Relaxed surfaces of In2O3 (Ia-3)

Miller indices refer to the conventional cell with roughly a = 10.1 Å. A slab's termination, or an adsorbate's site, needn't be the most stable one. Unless it was free, the lattice is the bulk crystal's, which may come from another functional.

A (111) slab (64 In and 96 O atoms), relaxed in r2SCAN:
160
Lattice="14.3657 0 0 7.1828 12.441 0 0 0 25.2122" pbc="T T F"
O 14.428 2.008 7.191
O 8.891 11.383 7.191
O 19.778 11.491 7.191
O 3.671 1.841 7.535
O 10.936 2.259 7.535
O 6.942 8.342 7.535
O 6.998 2.152 7.599
O 9.003 4.985 7.599
O 5.547 5.304 7.599
O 12.426 4.996 7.683
O 18.191 8.263 7.683
O 12.479 11.622 7.683
In 0 0 7.981
In 8.985 2.879 7.992
In 5.184 3.22 7.992
In 7.38 6.342 7.992
In 11.097 0.193 8.141
In 1.802 2.734 8.141
In 8.65 9.514 8.141
In 7.074 0.094 8.252
In 12.834 2.966 8.278
In 10.747 6.08 8.252
In 3.727 6.268 8.252
In 19.746 9.632 8.278
In 10.517 12.285 8.278
In 14.043 6.053 8.506
O 15.915 6.99 8.55
O 12.462 7.604 8.55
In 16.468 9.135 8.506
In 12.586 9.694 8.506
O 14.72 10.288 8.55
O 9.066 0.688 8.747
O 3.246 4.245 8.747
O 9.237 7.508 8.747
O 14.71 4.057 9.03
O 10.524 10.114 9.03
O 17.863 10.711 9.03
O 1.638 0.919 9.257
O 12.75 0.959 9.257
O 7.16 10.563 9.257
O 5.541 3.138 10.09
O 8.877 3.23 10.09
O 7.13 6.073 10.09
O 6.862 0.081 10.386
O 10.865 5.902 10.386
O 3.822 6.458 10.386
O 12.41 3.407 10.531
O 19.576 9.044 10.531
O 11.111 12.431 10.531
O 14.071 6.302 10.654
O 16.238 9.035 10.654
O 12.787 9.545 10.654
In 8.741 1.167 10.916
In 3.823 4.288 10.916
In 8.985 6.986 10.916
In 16.138 6.943 10.969
In 12.309 7.435 10.969
In 14.649 10.504 10.969
In 7.183 4.147 11.12
In 14.339 4.127 11.157
In 10.77 10.401 11.157
In 17.988 10.355 11.157
In 2.037 0.857 11.321
In 5.363 1.314 11.331
In 12.605 1.336 11.321
In 10.546 3.988 11.331
In 5.639 7.139 11.331
In 6.906 10.249 11.321
O 14.66 2.049 11.672
O 16.302 4.903 11.735
O 10.461 8.313 11.735
O 8.81 11.162 11.672
O 16.334 11.666 11.735
O 19.627 11.672 11.672
O 10.501 1.845 11.9
O 3.53 2.425 11.9
O 7.518 8.172 11.9
O 7.228 2.216 12.148
O 5.488 5.074 12.148
O 8.833 5.151 12.148
O 12.716 7.29 13.064
O 16.06 7.367 13.064
O 14.321 10.225 13.064
O 14.031 4.269 13.312
O 18.019 10.016 13.312
O 11.048 10.596 13.312
O 1.921 0.769 13.54
O 5.214 0.775 13.477
O 12.739 1.279 13.54
O 11.088 4.128 13.477
O 5.247 7.538 13.477
O 6.888 10.392 13.54
In 14.642 2.192 13.891
In 15.909 5.302 13.881
In 11.003 8.453 13.881
In 8.943 11.105 13.891
In 16.185 11.127 13.881
In 19.512 11.584 13.891
In 10.779 2.04 14.055
In 3.561 2.086 14.055
In 7.209 8.314 14.055
In 14.366 8.294 14.092
In 6.899 1.937 14.243
In 9.239 5.006 14.243
In 5.41 5.498 14.243
In 12.563 5.455 14.296
In 17.726 8.153 14.296
In 12.808 11.275 14.296
O 8.761 2.896 14.558
O 5.31 3.406 14.558
O 7.477 6.139 14.558
O 10.437 0.01 14.681
O 1.973 3.397 14.681
O 9.138 9.034 14.681
O 17.726 5.983 14.826
O 10.684 6.539 14.826
O 14.687 12.36 14.826
O 14.418 6.368 15.122
O 12.671 9.211 15.122
O 16.007 9.303 15.122
O 14.388 1.878 15.955
O 8.798 11.482 15.955
O 19.911 11.522 15.955
O 3.686 1.73 16.182
O 11.025 2.327 16.182
O 6.838 8.384 16.182
O 12.312 4.934 16.465
O 18.303 8.196 16.465
O 12.482 11.753 16.465
O 6.828 2.153 16.662
In 8.963 2.747 16.706
In 5.08 3.306 16.706
O 9.087 4.837 16.662
O 5.633 5.451 16.662
In 7.506 6.389 16.706
In 11.032 0.156 16.934
In 1.802 2.809 16.934
In 8.715 9.475 16.934
In 17.822 6.173 16.96
In 10.801 6.361 16.96
In 14.474 12.347 16.96
In 12.899 2.927 17.072
In 19.747 9.707 17.072
In 10.451 12.248 17.072
In 0 0 17.231
In 14.169 6.099 17.221
In 16.365 9.221 17.221
In 12.563 9.562 17.221
O 9.069 0.819 17.529
O 3.357 4.178 17.529
O 9.122 7.445 17.529
O 16.001 7.137 17.614
O 12.546 7.456 17.614
O 14.55 10.289 17.614
O 14.607 4.099 17.677
O 10.612 10.182 17.677
O 17.878 10.6 17.677
O 1.77 0.95 18.021
O 12.658 1.058 18.021
O 7.12 10.433 18.021
